Relaxed structures from a DFT study of an interstitial N2 molecule in amorphous In-Ga-Zn oxide (In:Ga:Zn = 1:1:2)

They can include metastable forms and reference structures, such as a clean host or a free molecule. Learned potentials proposed many of the starting structures, and made any amorphous part.

A periodic cell (Ga18In18N2O90Zn36), relaxed in r2SCAN:
164
Lattice="12.8108 0 0 0 12.8108 0 0 0 12.8108" pbc="T T T"
O 10.592 0.239 0.129
Ga 1.514 0.158 0.188
Zn 0.286 4.175 0.319
O 6.826 5.143 0.253
O 11.967 5.804 0.312
Zn 7.368 7.042 0.535
O 3.832 9.031 0.485
Ga 3.269 3.178 0.56
O 8.697 10.3 0.598
O 2.097 4.605 0.732
Zn 1.904 8.546 0.736
In 4.349 11.24 0.73
Ga 9.108 12.093 0.737
O 2.454 1.588 0.804
O 5.062 0.429 0.96
Ga 6.793 0.817 1.055
O 12.046 2.661 1.109
O 4.487 6.034 1.393
Ga 11.481 9.835 1.431
O 7.165 2.595 1.607
Ga 10.468 3.493 1.655
O 0.554 12.463 1.665
Zn 4.972 8.305 1.949
In 11.563 0.656 2.041
In 5.948 4.45 2.016
Ga 2.758 5.773 2.016
O 10.793 8.206 1.976
O 4.334 3.168 2.124
Zn 11.522 6.384 2.107
O 0.459 9.529 2.092
Zn 7.55 9.872 2.111
O 8.013 12.714 2.14
O 1.889 7.359 2.223
O 6.995 7.9 2.158
O 5.683 10.351 2.222
O 10.716 11.358 2.228
Zn 3.68 0.963 2.277
O 3.321 11.762 2.503
O 9.964 2.028 2.611
O 10.243 5.005 2.614
In 1.419 11.169 3.052
In 8.112 1.725 3.426
O 7.044 5.255 3.532
Ga 0.681 8.169 3.521
O 2.531 4.87 3.602
Zn 9.868 8.373 3.608
Zn 4.862 11.155 3.651
O 12.694 6.36 3.752
O 8.551 9.8 3.842
O 4.813 7.994 3.863
Zn 9.802 11.4 3.905
Zn 3.658 3.37 3.982
O 12.039 0.631 4.063
O 3.09 1.53 4.073
Zn 9.057 5.015 4.104
In 6.807 7.29 4.243
O 6.316 0.837 4.356
O 2.012 9.282 4.382
Ga 0.984 5.055 4.532
O 0.224 3.381 4.625
In 1.072 1.339 4.742
O 9.375 6.879 4.726
O 12.044 8.588 4.71
O 9.077 0.256 4.764
O 1.429 12.061 4.873
O 8.359 3.32 4.974
Ga 3.448 8.266 5.014
Zn 4.53 0.811 5.253
Zn 10.74 1.107 5.269
Zn 6.659 4.192 5.258
O 4.37 11.611 5.367
O 4.81 3.718 5.487
O 2.88 6.676 5.623
O 10.265 10.522 5.624
Ga 7.444 0.154 5.674
In 11.377 6.648 5.679
O 6.957 8.701 5.844
Ga 8.472 9.863 5.832
Zn 4.414 5.624 6.026
O 6.325 6.013 6.021
Ga 11.747 9.633 6.22
In 2.401 10.876 6.203
O 0.506 5.519 6.323
O 7.324 11.274 6.281
Zn 5.537 10.369 6.416
In 12.351 3.51 6.647
O 3.812 9.292 6.585
O 0.934 1.747 6.739
O 10.664 4.963 6.677
O 10.626 2.078 6.867
Zn 8.733 2.688 6.871
O 7.314 1.344 7.037
O 0.358 10.442 7.035
O 4.175 1.252 7.109
O 11.178 8.128 7.222
Zn 1.979 6.291 7.328
Zn 6.951 7.358 7.273
Zn 4.232 3.194 7.416
O 8.764 9.567 7.725
O 3.586 4.987 7.758
Zn 2.315 1.101 7.873
N 9.777 12.426 7.85
N 10.471 11.592 8.007
Zn 9.551 5.312 8.176
O 2.38 11.813 8.199
O 5.478 11.169 8.256
In 5.854 0.718 8.409
O 8.341 3.797 8.445
O 8.534 6.942 8.502
Ga 9.864 8.316 8.503
Zn 3.959 8.673 8.465
Zn 11.361 1.537 8.611
Ga 0.561 11.428 8.582
O 12.467 3.205 8.694
O 2.35 7.603 8.651
O 5.608 7.625 8.693
In 7.454 10.701 8.848
O 5.422 2.79 8.99
Zn 4.514 5.962 9.107
O 12.516 0.113 9.189
O 2.481 2.037 9.532
Zn 3.94 11.518 9.464
Ga 6.849 3.738 9.584
O 7.43 12.628 9.594
In 12.432 4.755 9.969
O 10.329 5.054 10.117
O 6.191 5.367 10.152
O 0.204 6.641 10.219
In 7.204 7.288 10.226
O 10.573 8.463 10.168
O 3.728 9.647 10.23
O 0.331 10.464 10.156
O 4.74 0.312 10.252
Zn 0.792 1.815 10.26
Zn 9.47 3.304 10.257
O 10.392 1.641 10.362
Ga 1.956 7.158 10.4
O 7.643 9.316 10.354
Zn 4.101 2.209 10.497
Zn 8.918 0.411 10.718
O 9.78 11.431 10.714
O 3.453 6.209 10.776
O 7.696 2.832 10.932
Zn 12.355 8.619 10.883
Zn 2.017 10.252 11.136
In 11.73 11.822 11.214
Zn 6.256 12.349 11.234
O 0.03 3.326 11.387
In 9.359 9.517 11.584
O 1.413 8.443 11.691
Ga 4.863 9.108 11.659
O 0.237 0.571 11.752
O 5.852 7.575 11.895
O 4.392 3.464 11.965
O 8.717 7.245 11.97
O 5.652 10.715 12.003
Zn 11.459 1.966 12.082
In 4.93 5.559 12.057
In 10.204 5.83 12.088
O 7.741 0.225 12.364
O 11.52 9.909 12.399
O 2.546 11.576 12.395
Zn 7.806 3.464 12.713
O 9.719 3.858 12.765

A periodic cell (Ga18In18N2O90Zn36), relaxed in HSE06:
164
Lattice="12.8108 0 0 0 12.8108 0 0 0 12.8108" pbc="T T T"
O 10.593 0.232 0.139
Ga 1.513 0.152 0.19
Zn 0.264 4.174 0.316
O 6.804 5.14 0.259
O 11.932 5.795 0.301
Zn 7.345 7.04 0.529
O 3.831 9.044 0.475
Ga 3.256 3.186 0.564
O 8.699 10.306 0.589
Zn 1.908 8.538 0.733
In 4.34 11.253 0.714
Ga 9.114 12.093 0.748
O 2.464 1.582 0.781
O 2.071 4.591 0.762
O 5.071 0.419 0.975
Ga 6.796 0.814 1.062
O 12.028 2.653 1.106
O 4.471 6.001 1.384
Ga 11.485 9.835 1.446
O 7.156 2.589 1.616
Ga 10.451 3.476 1.647
O 0.554 12.464 1.666
In 11.567 0.656 2.041
In 5.934 4.444 2.01
Ga 2.749 5.769 2.025
O 10.8 8.213 1.997
Zn 4.976 8.359 1.953
O 4.325 3.171 2.124
Zn 11.506 6.378 2.106
O 0.458 9.532 2.116
Zn 7.543 9.884 2.109
O 8.013 12.716 2.142
O 1.905 7.366 2.225
O 6.989 7.901 2.161
O 5.673 10.364 2.205
O 10.721 11.359 2.232
Zn 3.664 0.968 2.268
O 3.301 11.761 2.479
O 9.956 2.018 2.614
O 10.22 4.992 2.585
In 1.411 11.176 3.05
In 8.111 1.72 3.429
O 7.024 5.258 3.52
Ga 0.7 8.165 3.532
O 2.523 4.883 3.619
Zn 9.803 8.336 3.584
Zn 4.827 11.166 3.628
O 12.703 6.356 3.717
O 8.553 9.804 3.823
O 4.806 8.033 3.863
Zn 9.806 11.387 3.912
Zn 3.637 3.369 3.978
O 12.05 0.655 4.051
O 3.075 1.528 4.073
Zn 9.056 5.014 4.091
In 6.75 7.274 4.232
O 6.327 0.858 4.369
O 2.034 9.298 4.377
Ga 0.951 5.041 4.507
O 0.204 3.373 4.634
O 9.451 6.844 4.724
O 9.083 0.255 4.763
In 1.068 1.337 4.756
O 12.132 8.544 4.785
O 1.413 12.057 4.867
O 8.353 3.319 4.968
Ga 3.455 8.291 5.028
Zn 10.735 1.142 5.239
Zn 6.651 4.191 5.241
Zn 4.528 0.826 5.258
O 4.338 11.627 5.346
O 4.805 3.704 5.478
O 2.917 6.704 5.639
O 10.267 10.468 5.611
Ga 7.453 0.147 5.667
In 11.398 6.657 5.703
O 7.021 8.638 5.815
Ga 8.467 9.847 5.822
Zn 4.411 5.604 6.032
O 6.317 6.002 6.008
Ga 11.756 9.616 6.241
In 2.379 10.883 6.197
O 7.296 11.25 6.203
O 0.518 5.523 6.297
Zn 5.505 10.441 6.428
O 3.814 9.327 6.591
O 0.965 1.774 6.734
In 12.359 3.525 6.655
O 10.703 4.986 6.719
O 10.638 2.087 6.858
Zn 8.739 2.685 6.873
O 7.339 1.313 7.048
O 0.355 10.454 7.046
O 4.201 1.248 7.124
O 11.163 8.133 7.248
Zn 1.993 6.282 7.313
Zn 6.955 7.339 7.267
Zn 4.252 3.192 7.415
O 8.745 9.592 7.734
O 3.596 4.98 7.762
N 9.782 12.41 7.812
Zn 2.331 1.104 7.877
N 10.496 11.607 7.987
Zn 9.557 5.32 8.195
O 2.384 11.809 8.192
O 5.512 11.194 8.264
In 5.881 0.734 8.423
O 8.338 3.806 8.441
O 8.532 6.952 8.517
Ga 9.845 8.337 8.512
Zn 3.955 8.669 8.463
Zn 11.379 1.546 8.605
Ga 0.569 11.437 8.59
O 12.476 3.223 8.69
O 2.363 7.581 8.658
O 5.611 7.624 8.687
In 7.455 10.695 8.879
O 5.439 2.796 8.988
Zn 4.503 5.969 9.119
O 12.537 0.126 9.184
O 2.486 2.021 9.545
Zn 3.954 11.535 9.451
Ga 6.851 3.758 9.582
O 7.446 12.619 9.602
In 12.417 4.744 9.984
O 10.33 5.043 10.136
O 4.764 0.324 10.244
O 6.191 5.379 10.155
O 0.212 6.616 10.212
In 7.196 7.294 10.227
O 10.564 8.479 10.174
O 3.735 9.662 10.223
O 0.334 10.472 10.16
Zn 0.795 1.807 10.264
Zn 9.456 3.295 10.259
O 10.392 1.644 10.354
Ga 1.953 7.141 10.399
O 7.657 9.31 10.366
Zn 4.108 2.217 10.494
Zn 8.94 0.39 10.727
O 9.81 11.423 10.72
O 3.448 6.203 10.79
O 7.682 2.854 10.93
Zn 12.354 8.614 10.875
Zn 2.02 10.238 11.135
In 11.745 11.801 11.233
Zn 6.267 12.362 11.241
O 0.029 3.317 11.385
In 9.368 9.52 11.589
O 1.414 8.431 11.685
Ga 4.858 9.118 11.656
O 0.233 0.551 11.755
O 5.839 7.581 11.883
O 4.371 3.478 11.969
O 8.71 7.228 11.974
O 5.638 10.727 11.993
Zn 11.464 1.949 12.077
In 4.923 5.559 12.059
In 10.173 5.806 12.097
O 7.747 0.234 12.374
O 11.527 9.908 12.415
O 2.543 11.576 12.388
Zn 7.787 3.463 12.717
O 9.698 3.845 12.765
